Relaxed crystal structures

Y8C3N (R-3m), relaxed in r2SCAN+rVV10:
{"group": "R-3m", "cell": {"a": 7.146, "c": 18.181}, "sites": [["Y", "6c", 0, 0, 0.2415], ["Y", "18h", 0.166, 0.834, 0.5735], ["C", "9d", 0.5, 0, 0.5], ["N", "3b", 0, 0, 0.5]]}

Ba5Hf4TaN10 (P4/n), relaxed in r2SCAN+rVV10:
{"group": "P4/n", "origin": 2, "cell": {"a": 9.195, "c": 8.28}, "sites": [["Ba", "2c", 0.25, 0.25, 0.8546], ["Ba", "8g", 0.6492, 0.0521, 0.8477], ["Ta", "2c", 0.25, 0.25, 0.4184], ["Hf", "8g", 0.6503, 0.0493, 0.4167], ["N", "2b", 0.25, 0.75, 0.5], ["N", "8g", 0.4467, 0.1514, 0.493], ["N", "2c", 0.25, 0.25, 0.1939], ["N", "8g", 0.6526, 0.0476, 0.1785]]}

SrVN2 (P4/nmm), relaxed in r2SCAN+rVV10:
{"group": "P4/nmm", "origin": 2, "cell": {"a": 3.821, "c": 7.517}, "sites": [["Sr", "2c", 0.25, 0.25, 0.8279], ["V", "2c", 0.25, 0.25, 0.4106], ["N", "2b", 0.75, 0.25, 0.5], ["N", "2c", 0.25, 0.25, 0.1774]]}

Sr5Ti4NbN10 (P4/n), relaxed in r2SCAN+rVV10:
{"group": "P4/n", "origin": 2, "cell": {"a": 8.725, "c": 7.679}, "sites": [["Sr", "2c", 0.25, 0.25, 0.8405], ["Sr", "8g", 0.646, 0.0557, 0.8386], ["Nb", "2c", 0.25, 0.25, 0.4181], ["Ti", "8g", 0.6503, 0.0515, 0.4141], ["N", "2b", 0.25, 0.75, 0.5], ["N", "8g", 0.452, 0.1494, 0.5067], ["N", "2c", 0.25, 0.25, 0.1749], ["N", "8g", 0.6491, 0.0516, 0.1747]]}

SrNiBN (P4/nmm), relaxed in r2SCAN+rVV10:
{"group": "P4/nmm", "origin": 2, "cell": {"a": 3.686, "c": 7.659}, "sites": [["Sr", "2c", 0.25, 0.25, 0.8317], ["Ni", "2b", 0.75, 0.25, 0.5], ["B", "2c", 0.25, 0.25, 0.3601], ["N", "2c", 0.25, 0.25, 0.1789]]}

SrCaNi2B2N2 (Pmma), relaxed in r2SCAN+rVV10:
{"group": "Pmma", "cell": {"a": 5.085, "b": 5.092, "c": 7.611}, "sites": [["Ca", "2e", 0.25, 0, 0.8345], ["Sr", "2f", 0.25, 0.5, 0.1615], ["Ni", "4h", 0, 0.2459, 0.5], ["B", "2e", 0.25, 0, 0.349], ["B", "2f", 0.25, 0.5, 0.6407], ["N", "2e", 0.25, 0, 0.1662], ["N", "2f", 0.25, 0.5, 0.8225]]}

Sr3Zr2NbN6 (C2/m), relaxed in r2SCAN+rVV10:
{"group": "C2/m", "cell": {"a": 5.732, "b": 9.932, "c": 6.187, "beta": 107.98}, "sites": [["Sr", "2c", 0, 0, 0.5], ["Sr", "4h", 0, 0.6667, 0.5], ["Zr", "4g", 0, 0.1667, 0], ["Nb", "2b", 0, 0.5, 0], ["N", "4i", 0.2429, 0, 0.1988], ["N", "8j", 0.2278, 0.3384, 0.1981]]}

SrHf2N3 (P-3m1), relaxed in r2SCAN+rVV10:
{"group": "P-3m1", "cell": {"a": 3.272, "c": 8.518}, "sites": [["Sr", "1a", 0, 0, 0], ["Hf", "2d", "1/3", "2/3", 0.6572], ["N", "1b", 0, 0, 0.5], ["N", "2d", "1/3", "2/3", 0.2119]]}

SrCa4Ni5B5N5 (P4/n), relaxed in r2SCAN+rVV10:
{"group": "P4/n", "origin": 2, "cell": {"a": 7.899, "c": 7.599}, "sites": [["Sr", "2c", 0.25, 0.25, 0.8418], ["Ca", "8g", 0.6495, 0.0503, 0.8393], ["Ni", "2b", 0.25, 0.75, 0.5], ["Ni", "8g", 0.4512, 0.1498, 0.5023], ["B", "2c", 0.25, 0.25, 0.3564], ["B", "8g", 0.6487, 0.0537, 0.3478], ["N", "2c", 0.25, 0.25, 0.1743], ["N", "8g", 0.646, 0.0583, 0.1651]]}

SrCaNi2B2N2 (P21/m), relaxed in r2SCAN+rVV10:
{"group": "P2_1/m", "cell": {"a": 7.202, "b": 3.581, "c": 7.615, "beta": 89.96}, "sites": [["Ca", "2e", 0.1224, 0.25, 0.8375], ["Sr", "2e", 0.626, 0.25, 0.8359], ["Ni", "2e", 0.3726, 0.25, 0.4981], ["Ni", "2e", 0.8775, 0.25, 0.502], ["B", "2e", 0.1187, 0.25, 0.3495], ["B", "2e", 0.6314, 0.25, 0.3578], ["N", "2e", 0.1132, 0.25, 0.1672], ["N", "2e", 0.6383, 0.25, 0.1757]]}

SrCaNi2B2N2 (P4/nmm), relaxed in r2SCAN+rVV10:
{"group": "P4/nmm", "origin": 2, "cell": {"a": 3.597, "c": 15.222}, "sites": [["Sr", "2c", 0.25, 0.25, 0.9149], ["Ca", "2c", 0.25, 0.25, 0.4217], ["Ni", "4f", 0.75, 0.25, 0.257], ["B", "2c", 0.25, 0.25, 0.1839], ["B", "2c", 0.25, 0.25, 0.6707], ["N", "2c", 0.25, 0.25, 0.0925], ["N", "2c", 0.25, 0.25, 0.5797]]}
